Relaxed structures from a DFT study of the P vacancy at the intrinsic stacking fault on (111) in InP (F-43m)

They can include metastable forms, forms that only their symmetry keeps from distorting, and reference structures, such as a clean host or a free molecule. Many lattices were held, and may come from another functional. Learned potentials proposed many of the starting structures, and made any amorphous part.

A periodic cell with the fault and a point defect at one site (96 In and 95 P atoms, charge +1), relaxed in r2SCAN:
191
Lattice="12.6145 -7.283 0 0 14.566 0 0 0 27.4822" pbc="T T T"
P 12.611 -7.281 2.57
P 6.306 -3.639 2.568
P 10.508 -3.636 2.565
P 4.201 0.002 2.57
P 8.404 0.004 2.563
P 12.611 0.007 2.569
P 2.1 3.646 2.564
P 6.302 3.645 2.567
P 10.506 3.642 2.573
P 4.203 7.287 2.563
P 8.406 7.285 2.571
P 2.102 10.925 2.573
In 8.408 -4.852 3.418
In 12.612 -4.85 3.413
In 2.099 -1.212 3.42
In 6.306 -1.211 3.42
In 10.507 -1.207 3.415
In 4.201 2.431 3.417
In 8.402 2.429 3.423
In 12.612 2.434 3.426
In 2.101 6.075 3.415
In 6.302 6.072 3.421
In 10.509 6.071 3.421
In 4.207 9.712 3.423
P 8.402 -4.843 6.002
P 2.105 -1.208 6.007
P 6.31 -1.207 6.001
P 10.509 -1.202 5.994
P -0.001 2.44 5.997
P 4.212 2.44 6.001
P 8.4 2.432 6.006
P 2.103 6.08 5.994
P 6.302 6.076 6.001
P 10.508 6.075 6.008
P 0 9.713 6.013
P 4.213 9.715 6.006
In 10.506 -6.054 6.828
In 2.109 1.229 6.827
In -0.001 4.873 6.842
In 0 12.143 6.841
In 4.213 -2.423 6.853
In 8.414 -2.415 6.859
In 6.302 1.214 6.869
In 10.502 1.221 6.856
In 4.199 4.868 6.859
In 8.4 4.861 6.853
In 2.112 8.504 6.856
In 6.312 8.497 6.869
P 10.471 -6.024 9.434
P 4.222 -2.42 9.433
P 8.416 -2.415 9.437
P 10.505 1.219 9.436
P 2.146 1.258 9.434
P 0.002 4.885 9.417
P 4.201 4.868 9.437
P 8.395 4.863 9.433
P 2.113 8.503 9.436
P 6.292 1.214 9.45
P 6.326 8.497 9.451
P 0.001 12.13 9.459
In 0.002 0.047 9.967
In 6.324 -3.639 10.301
In 10.53 -3.587 10.319
In 4.21 -0.016 10.344
In 8.4 0.008 10.308
In 6.294 3.644 10.301
In 10.483 3.642 10.281
In 2.089 3.694 10.318
In 0.003 7.305 10.297
In 4.219 7.291 10.308
In 8.409 7.267 10.345
In 2.135 10.925 10.282
P 10.555 -3.677 12.885
P 6.309 -3.635 12.879
P 4.017 0.048 12.911
P 8.357 -0.011 12.889
P 2.07 3.607 12.885
P 6.315 3.649 12.878
P 10.482 3.654 12.866
P 0.006 7.325 12.875
P 4.268 7.275 12.889
P 8.609 7.33 12.91
P 2.142 10.937 12.866
In 10.931 -6.145 13.675
In 8.433 -2.461 13.743
In 1.693 1.138 13.675
In 6.212 1.215 13.739
In 10.477 1.196 13.745
In 4.192 4.824 13.743
In 0.005 4.894 13.718
In 2.148 8.481 13.746
In 6.413 8.498 13.74
In 4.226 -2.379 13.755
In 8.398 4.904 13.755
In 0.004 11.849 13.875
P 10.553 -6.083 16.263
P 4.222 -2.433 16.325
P 8.427 -2.441 16.316
P 2.07 1.199 16.264
P 6.294 1.204 16.313
P 10.511 1.212 16.318
P 4.198 4.843 16.316
P 8.403 4.85 16.325
P 0.005 4.867 16.298
P 2.113 8.495 16.319
P 6.331 8.486 16.313
P 0.005 12.155 16.38
In 6.328 -3.653 17.178
In 10.537 -3.657 17.153
In 0.003 0.049 17.245
In 4.18 0 17.156
In 8.403 -0.01 17.168
In 2.087 3.626 17.153
In 6.297 3.63 17.178
In 10.491 3.631 17.194
In 0.005 7.282 17.177
In 4.221 7.273 17.168
In 8.444 7.283 17.157
In 2.134 10.915 17.194
P 10.518 -3.653 19.731
P 4.195 0.001 19.733
P 8.407 -0.007 19.74
P 2.098 3.631 19.73
P 6.306 3.635 19.748
P 0.001 7.279 19.746
P 4.21 7.276 19.74
P 8.421 7.284 19.733
P 6.311 10.918 19.748
P 10.511 3.635 19.76
P 2.105 10.919 19.76
P 0 14.553 19.796
In 8.417 -4.858 20.604
In 2.115 -1.221 20.625
In 6.3 -1.216 20.596
In 10.511 -1.225 20.596
In 0.001 2.43 20.619
In 4.199 2.425 20.604
In 8.404 2.417 20.61
In 2.105 6.059 20.595
In 6.316 6.067 20.597
In 10.501 6.061 20.625
In 0.001 9.702 20.614
In 4.212 9.701 20.609
P 12.611 -4.856 23.19
P 6.302 -1.217 23.173
P 10.509 -1.218 23.172
P 4.2 2.425 23.177
P 8.405 2.423 23.183
P 12.612 2.424 23.186
P 2.101 6.066 23.172
P 6.309 6.066 23.173
P 10.507 6.064 23.195
P 4.205 9.706 23.182
P 8.409 9.708 23.178
P 2.102 13.347 23.195
In 8.406 -2.429 24.032
In 12.612 -2.426 24.039
In 2.1 1.213 24.043
In 6.301 1.209 24.036
In 10.508 1.208 24.037
In 8.404 4.849 24.045
In 4.203 4.854 24.032
In 12.612 4.85 24.047
In 2.102 8.492 24.037
In 6.308 8.492 24.037
In 10.508 8.495 24.044
In 4.206 12.133 24.044
P 8.405 -2.428 26.61
P 12.61 -2.425 26.615
P 2.098 1.213 26.619
P 6.299 1.212 26.613
P 10.506 1.212 26.614
P 4.201 4.855 26.609
P 8.404 4.853 26.62
P 12.61 4.853 26.623
P 2.098 8.496 26.614
P 6.305 8.495 26.614
P 10.507 8.496 26.62
P 4.202 12.135 26.62
In 10.507 -3.64 27.467
In 4.2 -0.002 27.473
In 8.403 0 27.467
In 12.61 0.003 27.471
In 2.099 3.643 27.467
In 6.3 3.639 27.47
In 10.506 3.639 27.474
In 4.202 7.282 27.467
In 8.405 7.281 27.473
In 12.61 7.282 27.473
In 2.099 10.922 27.474
In 6.306 10.923 27.471

A periodic cell with the fault and a point defect at one site (96 In and 95 P atoms, charge +1), relaxed in r2SCAN:
191
Lattice="12.6145 -7.283 0 0 14.566 0 0 0 27.4822" pbc="T T T"
P 6.314 -3.641 2.57
P 10.513 -3.638 2.559
P 0.003 0.002 2.565
P 4.206 0 2.566
P 8.412 0 2.568
P 2.103 3.642 2.565
P 6.308 3.642 2.564
P 10.513 3.644 2.571
P 0.003 7.289 2.57
P 4.206 7.286 2.568
P 8.412 7.283 2.571
P 2.106 10.923 2.559
In 8.418 -4.855 3.431
In 2.104 -1.216 3.422
In 6.309 -1.212 3.426
In 10.518 -1.213 3.426
In -0.001 2.43 3.422
In 4.207 2.429 3.424
In 8.41 2.428 3.426
In 2.104 6.07 3.425
In 6.307 6.069 3.425
In 10.517 6.072 3.428
In 0.004 9.718 3.431
In 4.208 9.715 3.427
P 8.43 -4.856 6.011
P 2.111 -1.21 6.002
P 6.316 -1.21 6.003
P 10.528 -1.21 6.005
P 0.007 2.434 6.002
P 4.213 2.433 6.002
P 8.412 2.429 6.005
P 2.11 6.076 6.003
P 6.309 6.072 6.004
P 10.522 6.076 6.006
P 0.009 9.73 6.011
P 4.215 9.724 6.006
In 2.11 1.219 6.848
In 8.418 4.861 6.85
In 10.533 -6.07 6.88
In 4.215 -2.414 6.871
In 8.422 -2.423 6.853
In 6.31 1.215 6.866
In 10.523 1.222 6.852
In 0.016 4.858 6.87
In 4.207 4.859 6.865
In 2.112 8.506 6.853
In 6.318 8.504 6.852
In 0.009 12.158 6.881
P 8.423 -2.42 9.43
P 2.118 1.225 9.431
P 6.308 1.216 9.449
P 10.528 1.224 9.43
P 4.207 4.858 9.448
P 8.425 4.865 9.427
P 2.115 8.506 9.43
P 6.323 8.508 9.43
P 10.55 -6.073 9.468
P 4.213 -2.401 9.456
P 0.025 4.853 9.454
P 0.015 12.175 9.468
In 6.317 -3.629 10.287
In 10.522 -3.634 10.29
In 4.196 0.028 10.336
In 8.424 0.01 10.282
In 2.12 3.625 10.333
In 6.325 3.653 10.279
In 10.527 3.653 10.287
In 0.014 7.288 10.287
In 4.22 7.293 10.281
In 8.425 7.292 10.287
In 2.113 10.931 10.29
In 0.054 0.033 10.375
P 6.315 -3.625 12.873
P 10.521 -3.636 12.874
P 4.183 0.041 12.945
P 8.432 0.009 12.866
P 2.125 3.611 12.94
P 6.326 3.653 12.86
P 10.527 3.656 12.873
P 0.017 7.284 12.873
P 4.223 7.3 12.866
P 8.428 7.291 12.873
P 2.11 10.931 12.875
P 0.118 0.07 13
In 10.54 -6.071 13.701
In 4.209 -2.414 13.72
In 8.421 -2.417 13.722
In 6.333 1.226 13.708
In 10.532 1.222 13.722
In 0.012 4.856 13.721
In 4.228 4.875 13.709
In 8.42 4.862 13.724
In 2.115 8.503 13.722
In 6.323 8.512 13.722
In 0.012 12.167 13.702
In 2.196 1.277 14.103
P 10.475 -6.034 16.295
P 4.164 -2.366 16.302
P 8.403 -2.429 16.307
P 6.298 1.241 16.29
P 10.515 1.176 16.307
P 0.038 4.786 16.302
P 4.219 4.83 16.29
P 8.426 4.864 16.31
P 2.098 8.491 16.306
P 6.274 8.516 16.307
P 0.013 12.09 16.295
In 2.156 3.478 17.033
In 4.119 0.112 17.053
In 6.282 -3.609 17.171
In 10.511 -3.612 17.193
In 8.388 -0.009 17.174
In 10.496 3.599 17.179
In 6.327 3.655 17.176
In 0.018 7.241 17.17
In 4.184 7.264 17.173
In 8.364 7.29 17.179
In 2.126 10.907 17.194
In 12.305 7.105 17.282
P 4.151 0.023 19.649
P 2.097 3.579 19.637
P 8.389 0.001 19.741
P 12.601 -0.024 19.737
P 6.297 3.635 19.745
P 10.506 3.627 19.747
P 4.196 7.262 19.74
P 8.395 7.283 19.748
P 6.281 10.922 19.738
P 10.49 -3.641 19.755
P 12.612 7.281 19.78
P 2.093 10.902 19.756
In 12.604 -4.831 20.598
In 6.267 -1.204 20.556
In 10.49 -1.213 20.614
In 4.189 2.42 20.595
In 8.394 2.424 20.615
In 12.604 2.403 20.612
In 2.092 6.023 20.551
In 10.477 6.048 20.625
In 6.297 6.056 20.615
In 4.195 9.688 20.614
In 8.385 9.712 20.612
In 2.117 13.327 20.6
P 6.278 -1.209 23.139
P 2.093 6.039 23.135
P 12.61 -4.86 23.167
P 10.498 -1.216 23.182
P 4.194 2.421 23.165
P 8.402 2.423 23.184
P 12.608 2.414 23.18
P 6.3 6.064 23.184
P 10.506 6.065 23.188
P 4.197 9.698 23.182
P 8.395 9.71 23.18
P 2.097 13.349 23.169
In 10.503 -6.065 24.036
In 8.384 -2.421 24.024
In 12.605 -2.432 24.036
In 2.097 1.21 24.038
In 6.296 1.208 24.034
In 10.503 1.21 24.05
In 4.194 4.848 24.034
In 8.4 4.849 24.049
In 2.096 8.468 24.022
In 6.3 8.49 24.049
In -0.001 12.127 24.037
In 4.197 12.13 24.037
P 8.398 -2.425 26.6
P 12.61 -2.429 26.609
P 2.099 1.211 26.609
P 6.301 1.21 26.608
P 10.508 1.212 26.62
P 4.199 4.851 26.608
P 8.408 4.854 26.619
P 12.613 4.852 26.609
P 2.099 8.484 26.599
P 6.304 8.494 26.62
P 10.509 8.497 26.609
P 4.202 12.134 26.609
In 10.503 -3.639 27.464
In 4.201 -0.004 27.472
In 8.404 -0.002 27.475
In 12.613 -0.002 27.476
In 2.097 3.639 27.472
In 6.302 3.638 27.47
In 10.511 3.64 27.478
In 4.201 7.278 27.475
In 8.409 7.283 27.478
In 12.612 7.281 27.471
In 2.1 10.914 27.464
In 6.305 10.923 27.477

A periodic cell with the fault and a point defect at one site (96 In and 95 P atoms, charge +1), relaxed in r2SCAN:
191
Lattice="12.6145 -7.283 0 0 14.566 0 0 0 27.4822" pbc="T T T"
P 12.605 -7.278 2.57
P 6.305 -3.641 2.561
P 10.496 -3.629 2.569
P 4.202 0.006 2.566
P 8.412 0.007 2.561
P 12.611 0.015 2.574
P 10.505 3.647 2.567
P 2.097 3.653 2.57
P 6.308 3.65 2.572
P 4.199 7.291 2.567
P 8.397 7.284 2.574
P 2.098 10.926 2.572
In 12.599 -4.842 3.392
In 2.097 -1.211 3.399
In 6.311 -1.213 3.397
In 10.512 -1.201 3.427
In 4.204 2.438 3.398
In 8.408 2.429 3.424
In 12.605 2.443 3.435
In 2.098 6.083 3.424
In 6.292 6.075 3.435
In 10.5 6.071 3.423
In 4.205 9.717 3.423
In 8.401 9.709 3.427
P 12.555 -4.821 5.997
P 6.321 -1.222 5.977
P 10.508 -1.202 6.007
P 8.403 2.432 6.005
P 4.224 2.45 6.01
P 12.607 2.452 6.017
P 2.097 6.081 6.002
P 6.283 6.065 6.017
P 10.498 6.067 6.001
P 4.197 9.714 6.004
P 8.397 9.709 6.007
P 2.092 13.328 6.011
In 2.074 1.233 6.532
In 4.233 -2.423 6.836
In 6.318 1.186 6.837
In 8.417 -2.432 6.862
In 12.612 -2.39 6.885
In 10.51 1.224 6.871
In 4.18 4.877 6.912
In 8.393 4.86 6.863
In 12.583 4.867 6.909
In 2.089 8.507 6.863
In 6.296 8.494 6.871
In 10.478 8.479 6.883
P 10.56 -6.062 9.444
P 8.374 -2.412 9.432
P 6.323 1.241 9.417
P 10.555 1.257 9.446
P 0.017 4.802 9.446
P 8.403 4.85 9.434
P 6.284 8.433 9.445
P 2.1 8.5 9.434
P 4.184 12.106 9.417
P 4.059 4.704 9.472
P 0.053 12.334 9.471
In 0.272 0.324 10.243
In 1.954 3.228 10.24
In 10.481 -3.627 10.27
In 8.453 0.021 10.303
In 6.271 3.674 10.306
In 10.562 3.726 10.301
In 0.022 7.248 10.303
In 4.152 7.189 10.301
In 8.445 7.275 10.301
In 2.052 10.933 10.305
In 6.305 10.87 10.304
In 4.487 -0.166 10.445
P 0.027 0.021 12.827
P 2.093 3.6 12.824
P 10.5 -3.641 12.853
P 4.188 0.004 12.942
P 8.413 -0.001 12.876
P 6.312 3.643 12.878
P 10.525 3.649 12.873
P 0.002 7.264 12.875
P 4.2 7.26 12.874
P 8.422 7.282 12.874
P 2.098 10.912 12.877
P 6.304 10.915 12.877
In 10.53 -6.064 13.717
In 8.41 -2.433 13.742
In 10.523 1.215 13.733
In 0 4.827 13.717
In 4.187 4.827 13.719
In 8.419 4.858 13.739
In 2.1 8.479 13.739
In 6.307 8.479 13.733
In 0.01 12.159 13.72
In 2.055 1.238 13.809
In 6.328 1.226 13.756
In 4.198 12.106 13.757
P 10.519 -6.073 16.3
P 8.411 -2.432 16.317
P 6.313 1.21 16.327
P 10.517 1.213 16.311
P 0.005 4.845 16.3
P 4.195 4.845 16.302
P 8.409 4.851 16.315
P 2.102 8.495 16.315
P 6.308 8.488 16.311
P 0.001 12.146 16.302
P 4.207 12.13 16.328
P 2.11 1.207 16.366
In 10.518 -3.648 17.167
In 4.219 -0.011 17.192
In 8.42 -0.004 17.177
In 2.101 3.646 17.191
In 6.302 3.645 17.173
In 10.516 3.642 17.168
In 0.002 7.273 17.167
In 4.204 7.274 17.167
In 8.416 7.281 17.166
In 12.607 7.279 17.19
In 2.094 10.923 17.173
In 6.313 10.914 17.177
P 6.309 -3.644 19.749
P 10.513 -3.642 19.742
P 8.413 0 19.75
P 6.306 3.643 19.746
P 10.513 3.643 19.743
P 0.001 7.281 19.742
P 4.204 7.281 19.742
P 8.411 7.283 19.742
P 2.1 10.925 19.746
P 4.209 -0.002 19.761
P 2.101 3.644 19.761
P 12.611 7.282 19.76
In 8.413 -4.857 20.604
In 12.612 -4.854 20.612
In 6.313 -1.217 20.61
In 10.516 -1.216 20.605
In 4.207 2.43 20.609
In 8.411 2.43 20.602
In 12.613 2.426 20.603
In 2.103 6.074 20.61
In 6.308 6.072 20.602
In 10.509 6.068 20.61
In 4.204 9.709 20.601
In 2.102 13.351 20.609
P 8.41 -4.853 23.181
P 12.612 -4.851 23.188
P 2.102 -1.21 23.185
P 6.31 -1.211 23.186
P 10.514 -1.21 23.181
P 4.205 2.432 23.185
P 8.41 2.432 23.179
P 2.102 6.076 23.187
P 6.307 6.073 23.179
P 10.51 6.072 23.186
P 0 9.714 23.18
P 4.204 9.715 23.179
In 10.51 -6.066 24.041
In 4.205 -2.424 24.036
In 8.413 -2.425 24.036
In 2.102 1.219 24.037
In 6.309 1.218 24.037
In 10.512 1.218 24.034
In 0.001 4.861 24.041
In 4.205 4.861 24.037
In 8.407 4.858 24.039
In 2.103 8.504 24.039
In 6.307 8.5 24.034
In -0.001 12.141 24.037
P 10.508 -6.064 26.621
P 4.204 -2.421 26.616
P 8.41 -2.421 26.614
P 2.1 1.222 26.617
P 6.307 1.22 26.616
P 10.513 1.221 26.613
P -0.001 4.865 26.622
P 4.204 4.863 26.617
P 8.407 4.861 26.618
P 12.612 4.861 26.617
P 2.102 8.506 26.619
P 6.306 8.502 26.612
In 12.613 -7.277 27.466
In 6.308 -3.638 27.463
In 10.511 -3.634 27.468
In 4.203 0.007 27.463
In 8.412 0.007 27.464
In 2.102 3.65 27.467
In 6.305 3.647 27.469
In 10.51 3.647 27.469
In -0.001 7.294 27.474
In 4.204 7.292 27.469
In 8.404 7.288 27.474
In 2.101 10.934 27.469

A periodic cell with the fault and a point defect at one site (96 In and 95 P atoms, charge +1), relaxed in r2SCAN:
191
Lattice="12.6145 -7.283 0 0 14.566 0 0 0 27.4822" pbc="T T T"
In 0.153 14.472 0.386
P 10.477 -3.633 2.546
P 4.13 -0.007 2.547
P 10.521 3.59 2.534
P 2.152 3.663 2.536
P 8.391 7.31 2.546
P 2.074 10.991 2.546
P 6.3 -3.635 2.551
P 8.37 -0.01 2.553
P 12.605 0.001 2.556
P 6.302 3.651 2.556
P 4.198 7.324 2.553
In 1.788 13.532 3.115
In 6.243 -1.212 3.417
In 10.487 -1.178 3.431
In 4.226 2.398 3.428
In 8.38 2.41 3.425
In 2.107 6.108 3.426
In 6.27 6.075 3.43
In 0.037 9.709 3.428
In 4.174 9.767 3.418
In 8.381 -4.838 3.457
In 0.015 2.773 3.531
In 10.239 5.892 3.524
P 2.025 -1.164 5.78
P 12.605 -4.859 6.03
P 8.373 -4.83 6.014
P 6.276 -1.192 5.985
P 10.491 -1.203 5.999
P 4.197 2.44 5.996
P 8.402 2.439 5.996
P 12.604 2.436 5.996
P 2.093 6.078 5.996
P 6.293 6.089 5.999
P 10.517 6.087 6.026
P 4.174 9.734 5.986
In 4.124 -2.376 6.764
In 2.116 1.18 6.835
In 0.04 12.152 6.836
In 10.463 -6.037 6.867
In 8.375 -2.396 6.867
In 12.6 -2.391 6.876
In 6.296 1.228 6.864
In 10.504 1.228 6.866
In 4.194 4.863 6.865
In 8.378 4.858 6.873
In 2.088 8.508 6.865
In 6.268 8.518 6.867
P 10.507 -6.061 9.43
P 4.168 -2.402 9.359
P 8.394 -2.413 9.432
P 12.605 -2.424 9.438
P 2.095 1.215 9.406
P 6.301 1.223 9.432
P 10.506 1.222 9.433
P 4.2 4.864 9.432
P 8.407 4.87 9.436
P 2.095 8.506 9.433
P 6.291 8.511 9.432
P 0 12.152 9.407
In 6.27 -3.615 10.265
In 10.495 -3.632 10.299
In 0 0.006 10.292
In 4.195 0.003 10.288
In 8.402 0.013 10.303
In 12.61 0.011 10.301
In 2.1 3.64 10.289
In 6.301 3.649 10.3
In 10.516 3.652 10.289
In 4.194 7.291 10.303
In 8.397 7.301 10.299
In 2.1 10.94 10.289
P 12.613 -7.279 12.868
P 6.296 -3.632 12.85
P 10.508 -3.638 12.874
P 4.202 0 12.867
P 8.409 0.005 12.878
P 12.613 0.002 12.877
P 2.1 3.641 12.868
P 6.308 3.647 12.875
P 10.514 3.649 12.868
P 4.203 7.285 12.878
P 8.407 7.289 12.874
P 2.104 10.931 12.867
In 10.511 -6.066 13.737
In 4.204 -2.425 13.744
In 8.4 -2.427 13.731
In 2.102 1.214 13.736
In 6.303 1.216 13.735
In 10.512 1.221 13.738
In -0.001 4.856 13.74
In 4.201 4.855 13.738
In 8.411 4.86 13.74
In 2.101 8.503 13.735
In 6.304 8.509 13.731
In 0.002 12.143 13.736
P 10.518 -6.073 16.317
P 4.216 -2.434 16.325
P 8.413 -2.433 16.313
P 2.107 1.209 16.316
P 6.309 1.211 16.314
P 10.516 1.215 16.318
P 0.003 4.854 16.321
P 4.206 4.851 16.317
P 8.412 4.853 16.321
P 2.106 8.497 16.315
P 6.314 8.496 16.313
P 0.006 12.136 16.316
In 6.32 -3.649 17.187
In 10.515 -3.646 17.176
In 0.006 -0.003 17.176
In 4.21 -0.004 17.177
In 8.413 -0.004 17.167
In 2.105 3.636 17.177
In 6.308 3.637 17.176
In 10.519 3.642 17.177
In 0.005 7.285 17.176
In 4.21 7.282 17.167
In 8.415 7.282 17.176
In 2.108 10.922 17.177
P 8.419 -0.009 19.743
P 4.215 7.275 19.743
P 10.523 -3.652 19.755
P 4.216 -0.012 19.754
P 2.108 3.628 19.755
P 6.309 3.628 19.754
P 10.524 3.639 19.755
P 0.01 7.284 19.754
P 8.422 7.274 19.755
P 2.116 10.916 19.754
P 6.336 10.905 19.767
P 0.011 14.557 19.753
In 6.321 -1.228 20.604
In 10.523 -1.22 20.599
In 0.007 2.414 20.617
In 4.208 2.413 20.619
In 8.42 2.419 20.596
In 2.113 6.06 20.596
In 6.316 6.059 20.6
In 10.525 6.065 20.617
In 0.012 9.712 20.619
In 4.221 9.701 20.604
In 8.441 9.69 20.643
In 2.113 13.343 20.61
P 6.327 -1.233 23.182
P 10.525 -1.223 23.178
P 0.014 2.412 23.202
P 4.202 2.403 23.204
P 8.424 2.416 23.175
P 2.117 6.057 23.174
P 6.318 6.057 23.178
P 10.529 6.059 23.202
P 0.017 9.719 23.203
P 4.228 9.698 23.183
P 8.471 9.671 23.236
P 2.12 13.338 23.191
In 8.43 -2.448 24.034
In 6.323 1.198 24.024
In 10.528 1.204 24.027
In 0.014 4.848 24.028
In 4.218 4.84 24.027
In 8.419 4.841 24.028
In 2.121 8.484 24.024
In 6.332 8.484 24.034
In 4.224 12.124 24.042
In 2.096 1.185 24.073
In 10.581 8.453 24.137
In 0.019 12.152 24.072
P 8.437 -2.455 26.616
P 6.341 1.201 26.602
P 10.533 1.203 26.608
P 0.011 4.847 26.609
P 4.221 4.839 26.609
P 8.42 4.847 26.609
P 2.129 8.469 26.601
P 6.342 8.484 26.616
P 4.212 12.132 26.618
P 2.092 1.172 26.667
P 0.029 12.162 26.665
P 10.669 8.404 26.759
In 10.54 -3.687 27.437
In 2.111 3.62 27.426
In 10.533 3.64 27.425
In 8.461 7.279 27.438
In 4.24 0.008 27.46
In 8.436 -0.019 27.455
In 6.322 3.624 27.457
In 0.021 7.275 27.457
In 4.233 7.266 27.455
In 2.112 10.886 27.459
In 6.315 10.918 27.452

A periodic cell with the fault and a point defect at one site (96 In and 95 P atoms, charge +1), relaxed in r2SCAN:
191
Lattice="12.6145 -7.283 0 0 14.566 0 0 0 27.4822" pbc="T T T"
In 10.503 -3.635 -0.002
In 6.318 3.645 -0.002
P 0.032 0.019 2.53
P 4.171 0.02 2.523
P 2.102 3.606 2.533
P 10.508 -3.638 2.566
P 8.403 0.009 2.562
P 12.61 -0.008 2.563
P 6.311 3.645 2.567
P 10.522 3.643 2.563
P 4.209 7.275 2.562
P 8.416 7.292 2.562
P 2.102 10.922 2.566
P 6.297 10.927 2.563
In 12.607 -4.851 3.431
In 8.405 -4.847 3.429
In 6.294 -1.205 3.395
In 10.503 -1.212 3.429
In 4.212 2.431 3.431
In 8.414 2.435 3.43
In 2.103 6.059 3.399
In 6.315 6.071 3.429
In 10.522 6.076 3.398
In 0.004 9.705 3.43
In 4.201 9.705 3.429
In 2.104 13.346 3.431
P 8.406 -4.851 5.999
P 2.103 -1.212 5.998
P 6.293 -1.204 5.973
P 10.507 -1.212 5.999
P 0.001 2.428 5.998
P 4.204 2.428 5.998
P 8.413 2.432 5.999
P 2.103 6.054 5.976
P 6.312 6.072 5.999
P 10.526 6.078 5.976
P 0.001 9.706 5.999
P 4.204 9.707 5.999
In 8.398 -2.42 6.848
In 8.421 4.863 6.849
In 10.51 -6.066 6.857
In 12.612 -2.426 6.857
In 2.102 1.214 6.862
In 6.31 1.217 6.857
In 10.512 1.214 6.865
In 4.208 4.857 6.857
In 2.103 8.485 6.85
In 6.307 8.498 6.864
In 0.001 12.136 6.857
In 4.205 12.137 6.857
P 10.512 -6.069 9.429
P 4.205 -2.427 9.429
P 8.405 -2.424 9.423
P 2.102 1.214 9.433
P 6.307 1.214 9.429
P 10.512 1.214 9.436
P 0 4.856 9.429
P 4.205 4.856 9.429
P 8.415 4.859 9.424
P 2.102 8.492 9.424
P 6.307 8.497 9.436
P 0 12.139 9.429
In 6.308 -3.64 10.297
In 10.509 -3.639 10.289
In 0 0 10.295
In 4.206 0 10.295
In 8.409 0 10.296
In 2.103 3.643 10.295
In 6.311 3.644 10.289
In 10.513 3.643 10.296
In 0.001 7.283 10.297
In 4.204 7.283 10.296
In 8.411 7.283 10.296
In 2.103 10.921 10.289
P 6.308 -3.639 12.878
P 10.512 -3.641 12.871
P 0 0 12.877
P 4.205 0 12.876
P 8.408 -0.002 12.877
P 2.102 3.642 12.876
P 6.307 3.642 12.871
P 10.512 3.643 12.877
P 0.002 7.282 12.878
P 4.203 7.282 12.877
P 8.411 7.282 12.877
P 2.102 10.924 12.871
In 10.512 -6.068 13.736
In 4.203 -2.428 13.736
In 8.412 -2.429 13.74
In 2.102 1.214 13.735
In 6.307 1.215 13.736
In 10.512 1.214 13.732
In -0.001 4.854 13.736
In 4.206 4.854 13.736
In 8.407 4.854 13.739
In 2.102 8.5 13.74
In 6.307 8.497 13.732
In 0.001 12.138 13.736
P 10.513 -6.07 16.321
P 4.205 -2.427 16.321
P 8.417 -2.432 16.325
P 2.102 1.214 16.32
P 6.307 1.213 16.321
P 10.512 1.214 16.315
P 0.001 4.855 16.322
P 4.204 4.855 16.321
P 8.403 4.851 16.324
P 2.102 8.505 16.324
P 6.307 8.497 16.315
P 0 12.139 16.322
In 6.31 -3.643 17.169
In 10.52 -3.646 17.186
In 0.001 0.001 17.173
In 4.204 0 17.173
In 8.412 -0.002 17.169
In 2.103 3.64 17.173
In 6.3 3.637 17.184
In 10.51 3.64 17.168
In 0 7.285 17.169
In 4.205 7.285 17.168
In 8.408 7.282 17.168
In 2.102 10.933 17.185
P 6.311 -3.643 19.748
P 8.413 -0.003 19.748
P 10.508 3.64 19.747
P 0 7.286 19.748
P 4.204 7.286 19.747
P 8.407 7.281 19.747
P 10.526 -3.65 19.772
P 4.207 -0.001 19.757
P 2.103 3.643 19.757
P 6.294 3.634 19.771
P 12.612 7.282 19.758
P 2.102 10.939 19.771
In 2.103 -1.192 20.622
In 6.313 -1.217 20.601
In 10.516 -1.214 20.603
In 0.02 2.416 20.624
In 4.186 2.417 20.622
In 8.408 2.424 20.603
In 12.612 2.43 20.603
In 2.103 6.076 20.6
In 6.304 6.07 20.602
In 10.506 6.065 20.6
In 4.208 9.713 20.603
In 8.411 9.707 20.603
P 8.41 -4.856 23.183
P 2.103 -1.196 23.227
P 6.308 -1.214 23.18
P 10.513 -1.214 23.183
P 0.019 2.416 23.23
P 4.188 2.417 23.228
P 8.41 2.427 23.183
P 2.102 6.07 23.179
P 6.307 6.07 23.183
P 10.511 6.068 23.179
P -0.001 9.71 23.183
P 4.206 9.71 23.183
In 4.212 -2.432 24.035
In 8.41 -2.428 24.033
In 6.314 1.21 24.036
In 10.512 1.214 24.04
In 0.001 4.862 24.033
In 4.205 4.863 24.033
In 8.409 4.855 24.034
In 12.608 4.851 24.033
In 2.103 8.498 24.033
In 6.308 8.497 24.04
In 10.506 8.493 24.034
In 2.105 1.211 24.137
P 10.558 -6.06 26.61
P 4.174 -2.388 26.61
P 8.403 -2.423 26.61
P 6.257 1.221 26.611
P 10.511 1.213 26.617
P 0.015 4.813 26.609
P 4.194 4.815 26.609
P 8.417 4.861 26.61
P 2.102 8.489 26.61
P 6.308 8.5 26.617
P 0.03 12.171 26.608
In 0.083 0.044 27.44
In 4.1 0.061 27.428
In 2.106 3.557 27.444
In 6.294 -3.621 27.478
In 8.386 0.003 27.478
In 10.523 3.658 27.478
In 0.008 7.266 27.479
In 4.198 7.268 27.478
In 8.43 7.286 27.478
In 2.104 10.914 27.478
